Relaxed structures from a DFT study of atomic C adsorbed on Si-terminated HfSi(210) (axes b < c < a)

They can include metastable forms and reference structures, such as a clean host or a free molecule. Learned potentials proposed many of the starting structures, and made any amorphous part.

A slab (CHf24Si24), relaxed in rev-vdW-DF2 with the first 20 atoms held:
49
Lattice="11.48 0 0 -4.7718 9.3161 0 0 0 20" pbc="T T F"
Si 0.788 1.233 6
Si 4.815 4.577 6
Si -1.598 5.891 6
Si 2.429 9.235 6
Hf 9.566 1.217 6.156
Hf 3.223 2.393 6.156
Hf 7.18 5.875 6.156
Hf 0.837 7.051 6.156
Hf 6.514 2.595 6.669
Hf 0.172 3.771 6.669
Hf 4.129 7.253 6.669
Hf -2.214 8.428 6.669
Si 4.923 0.411 6.825
Si 8.95 3.754 6.825
Si 2.537 5.069 6.825
Si 6.564 8.412 6.825
Si 2.329 3.303 8.543
Si 7.395 4.618 8.543
Si -0.057 7.961 8.543
Si 5.009 9.276 8.543
Hf -1.643 5.766 8.74
Hf 2.3 9.283 8.742
Hf 0.732 1.118 8.759
Hf 4.686 4.618 8.754
Hf 4.021 1.342 9.249
Hf 9.179 2.486 9.245
Hf 6.786 7.147 9.235
Hf 1.657 5.991 9.256
Si -2.318 8.424 9.334
Si 6.447 2.527 9.354
Si 0.081 3.775 9.374
Si 4.063 7.196 9.354
Hf 2.264 3.313 11.166
Hf 7.365 4.521 11.184
Si -2.594 6.753 11.229
Hf 5.018 9.205 11.181
Hf -0.136 7.966 11.303
Si 2.625 8.003 11.277
Si -0.134 2.073 11.367
Si 4.959 3.322 11.37
Hf 1.615 0.093 11.622
Hf 6.76 1.248 11.618
Hf 4.388 5.904 11.623
Hf -0.774 4.769 11.724
Si 3.998 1.212 12.076
Si 9.036 2.535 12.077
Si 6.662 7.214 12.057
Si 1.756 5.833 12.164
C 0.095 6.393 12.722

A slab (CHf24Si24), relaxed in rev-vdW-DF2 with the first 20 atoms held:
49
Lattice="11.48 0 0 -4.7718 9.3161 0 0 0 20" pbc="T T F"
Si 0.788 1.233 6
Si 4.815 4.577 6
Si -1.598 5.891 6
Si 2.429 9.235 6
Hf 9.566 1.217 6.156
Hf 3.223 2.393 6.156
Hf 7.18 5.875 6.156
Hf 0.837 7.051 6.156
Hf 6.514 2.595 6.669
Hf 0.172 3.771 6.669
Hf 4.129 7.253 6.669
Hf -2.214 8.428 6.669
Si 4.923 0.411 6.825
Si 8.95 3.754 6.825
Si 2.537 5.069 6.825
Si 6.564 8.412 6.825
Si 2.329 3.303 8.543
Si 7.395 4.618 8.543
Si -0.057 7.961 8.543
Si 5.009 9.276 8.543
Hf 4.68 4.605 8.742
Hf 0.73 1.115 8.792
Hf -1.649 5.775 8.761
Hf 2.301 9.279 8.754
Hf 4.03 1.342 9.244
Hf 1.64 5.989 9.245
Hf 6.8 7.136 9.218
Si 4.058 7.151 9.323
Si 6.449 2.531 9.371
Hf 9.171 2.488 9.41
Si 0.064 3.752 9.37
Si -2.303 8.426 9.357
Hf 5.083 9.059 11.137
Hf 2.213 3.33 11.206
Hf 7.251 4.69 11.164
Hf -0.113 8.028 11.18
Si 4.919 3.328 11.316
Si -2.515 6.798 11.329
Si 2.6 8.002 11.311
Si -0.238 2.056 11.438
Hf 1.643 0.128 11.636
Hf -0.725 4.856 11.621
Hf 4.379 5.908 11.621
Hf 7.005 1.378 11.659
C 9.307 1.641 11.771
Si 4.076 1.201 12.068
Si 1.665 5.893 12.074
Si 6.721 7.199 12.125
Si 8.846 3.23 12.548

A slab (CHf24Si24), relaxed in rev-vdW-DF2 with the first 20 atoms held:
49
Lattice="11.48 0 0 -4.7718 9.3161 0 0 0 20" pbc="T T F"
Si 0.788 1.233 6
Si 4.815 4.577 6
Si -1.598 5.891 6
Si 2.429 9.235 6
Hf 9.566 1.217 6.156
Hf 3.223 2.393 6.156
Hf 7.18 5.875 6.156
Hf 0.837 7.051 6.156
Hf 6.514 2.595 6.669
Hf 0.172 3.771 6.669
Hf 4.129 7.253 6.669
Hf -2.214 8.428 6.669
Si 4.923 0.411 6.825
Si 8.95 3.754 6.825
Si 2.537 5.069 6.825
Si 6.564 8.412 6.825
Si 2.329 3.303 8.543
Si 7.395 4.618 8.543
Si -0.057 7.961 8.543
Si 5.009 9.276 8.543
Hf 2.3 9.277 8.747
Hf 0.731 1.111 8.752
Hf 4.684 4.616 8.762
Hf -1.653 5.765 8.757
Hf 4.03 1.341 9.242
Hf 9.186 2.501 9.215
Hf 1.653 6.005 9.246
Hf 6.799 7.136 9.242
Si 6.456 2.526 9.35
Si 0.079 3.782 9.344
Si 4.073 7.187 9.36
Si -2.309 8.434 9.372
Si -0.144 2.155 11.23
Hf 2.264 3.372 11.184
Hf 7.391 4.526 11.179
Hf -0.119 8.012 11.181
Si -2.468 6.728 11.306
Si 2.569 7.984 11.347
Hf 5.02 9.188 11.286
Si 4.973 3.328 11.365
Hf 6.754 1.259 11.629
Hf -0.782 4.743 11.647
Hf 4.341 5.883 11.618
Hf 1.576 0.063 11.738
Si 9.052 2.57 12.034
Si 4.009 1.218 12.061
Si 1.602 5.866 12.067
Si 6.742 7.013 12.1
C 6.511 8.735 12.711
